Relaxed surfaces of Y3NiRh (P21/m)

Miller indices refer to the conventional cell with roughly a = 7.5 Å, b = 4.0 Å, c = 8.3 Å, beta = 108.9°. A slab's termination, or an adsorbate's site, needn't be the most stable one. Unless it was free, the lattice is the bulk crystal's, which may come from another functional.

A (100) slab with H added as an adsorbate (HNi8Rh8Y24), relaxed in r2SCAN with the first 20 atoms held:
41
Lattice="7.9245 0 0 0 8.3222 0 0 0 27.4143" pbc="T T F"
Y 2.972 7.021 6.45
Y 6.934 7.021 6.45
Y 0.991 3.822 6.662
Y 4.953 3.822 6.662
Rh 0.991 0.289 7.303
Rh 4.953 0.289 7.303
Ni 2.972 4.671 8.338
Ni 6.934 4.671 8.338
Y 2.972 1.659 8.537
Y 6.934 1.659 8.537
Ni 0.991 3.663 9.339
Ni 4.953 3.663 9.339
Y 0.991 6.587 9.389
Y 4.953 6.587 9.389
Y 0.991 1.25 11.157
Y 4.953 1.25 11.157
Y 2.972 4.212 11.462
Y 6.934 4.212 11.462
Rh 2.972 7.523 11.578
Rh 6.934 7.523 11.578
Rh 4.953 3.225 13.33
Rh 0.991 3.204 13.37
Y 0.991 6.54 13.416
Y 4.953 6.523 13.452
Y 2.997 1.17 13.776
Y 6.909 1.17 13.776
Y 2.962 4.179 15.523
Y 6.944 4.179 15.523
Ni 3.029 7.14 15.538
Ni 6.877 7.14 15.538
Ni 0.991 6.19 16.345
Y 0.991 0.845 16.364
Y 4.953 0.801 16.489
Ni 4.953 6.131 16.565
Rh 2.938 2.2 17.648
Rh 6.967 2.2 17.648
Y 2.827 6.881 18.258
Y 7.079 6.881 18.258
Y 4.953 3.785 18.444
Y 0.991 3.869 18.515
H 0.991 6.009 19.409

A (100) slab with H added as an adsorbate (HNi8Rh8Y24), relaxed in r2SCAN with the first 20 atoms held:
41
Lattice="7.9245 0 0 0 8.3222 0 0 0 27.4143" pbc="T T F"
Y 2.972 7.021 6.45
Y 6.934 7.021 6.45
Y 0.991 3.822 6.662
Y 4.953 3.822 6.662
Rh 0.991 0.289 7.303
Rh 4.953 0.289 7.303
Ni 2.972 4.671 8.338
Ni 6.934 4.671 8.338
Y 2.972 1.659 8.537
Y 6.934 1.659 8.537
Ni 0.991 3.663 9.339
Ni 4.953 3.663 9.339
Y 0.991 6.587 9.389
Y 4.953 6.587 9.389
Y 0.991 1.25 11.157
Y 4.953 1.25 11.157
Y 2.972 4.212 11.462
Y 6.934 4.212 11.462
Rh 2.972 7.523 11.578
Rh 6.934 7.523 11.578
Rh 0.984 3.205 13.341
Rh 4.96 3.205 13.341
Y 0.991 6.526 13.446
Y 4.953 6.526 13.446
Y 2.972 1.163 13.784
Y 6.934 1.153 13.75
Y 2.972 4.174 15.467
Ni 6.934 7.099 15.548
Y 6.934 4.146 15.567
Ni 2.972 7.147 15.579
Y 0.941 0.807 16.412
Y 5.002 0.807 16.412
Ni 1.016 6.116 16.54
Ni 4.927 6.116 16.54
Rh 2.972 2.111 17.554
Rh 6.934 2.249 17.667
Y 6.934 6.868 18.199
Y 2.972 6.9 18.291
Y 1.134 3.807 18.504
Y 4.81 3.807 18.504
H 2.972 4.975 19.487

A (100) slab with H added as an adsorbate (HNi8Rh8Y24), relaxed in r2SCAN with the first 20 atoms held:
41
Lattice="7.9245 0 0 0 8.3222 0 0 0 27.4143" pbc="T T F"
Y 2.972 7.021 6.45
Y 6.934 7.021 6.45
Y 0.991 3.822 6.662
Y 4.953 3.822 6.662
Rh 0.991 0.289 7.303
Rh 4.953 0.289 7.303
Ni 2.972 4.671 8.338
Ni 6.934 4.671 8.338
Y 2.972 1.659 8.537
Y 6.934 1.659 8.537
Ni 0.991 3.663 9.339
Ni 4.953 3.663 9.339
Y 0.991 6.587 9.389
Y 4.953 6.587 9.389
Y 0.991 1.25 11.157
Y 4.953 1.25 11.157
Y 2.972 4.212 11.462
Y 6.934 4.212 11.462
Rh 2.972 7.523 11.578
Rh 6.934 7.523 11.578
Rh 0.994 3.204 13.323
Rh 4.95 3.204 13.323
Y 0.985 6.524 13.447
Y 4.959 6.524 13.447
Y 2.972 1.15 13.772
Y 6.934 1.176 13.787
Y 2.972 4.13 15.513
Y 6.934 4.172 15.494
Ni 2.972 7.026 15.571
Ni 6.934 7.049 15.59
Y 0.993 0.692 16.402
Y 4.95 0.692 16.402
Ni 0.978 6.023 16.585
Ni 4.965 6.023 16.585
Rh 2.972 2.11 17.573
Rh 6.934 1.885 17.752
Y 2.972 6.8 18.243
Y 6.934 6.88 18.3
Y 0.956 3.622 18.457
Y 4.987 3.622 18.457
H 6.934 0.869 19.077

A (100) slab with H added as an adsorbate (HNi8Rh8Y24), relaxed in r2SCAN with the first 20 atoms held:
41
Lattice="7.9245 0 0 0 8.3222 0 0 0 27.4143" pbc="T T F"
Y 2.972 7.021 6.45
Y 6.934 7.021 6.45
Y 0.991 3.822 6.662
Y 4.953 3.822 6.662
Rh 0.991 0.289 7.303
Rh 4.953 0.289 7.303
Ni 2.972 4.671 8.338
Ni 6.934 4.671 8.338
Y 2.972 1.659 8.537
Y 6.934 1.659 8.537
Ni 0.991 3.663 9.339
Ni 4.953 3.663 9.339
Y 0.991 6.587 9.389
Y 4.953 6.587 9.389
Y 0.991 1.25 11.157
Y 4.953 1.25 11.157
Y 2.972 4.212 11.462
Y 6.934 4.212 11.462
Rh 2.972 7.523 11.578
Rh 6.934 7.523 11.578
Rh 0.982 3.216 13.313
Rh 4.961 3.216 13.313
Y 0.995 6.526 13.445
Y 4.948 6.526 13.445
Y 2.972 1.191 13.826
Y 6.934 1.154 13.753
Y 6.934 4.125 15.511
Y 2.972 4.159 15.499
Ni 2.972 7.036 15.577
Ni 6.934 7.026 15.568
Y 0.963 0.695 16.401
Y 4.98 0.695 16.401
Ni 0.997 6.028 16.581
Ni 4.946 6.028 16.581
Rh 2.972 2.043 17.566
Rh 6.934 2.132 17.6
Y 6.934 6.8 18.251
Y 2.972 6.86 18.252
Y 1.008 3.653 18.481
Y 4.936 3.653 18.481
H 2.972 2.232 19.255
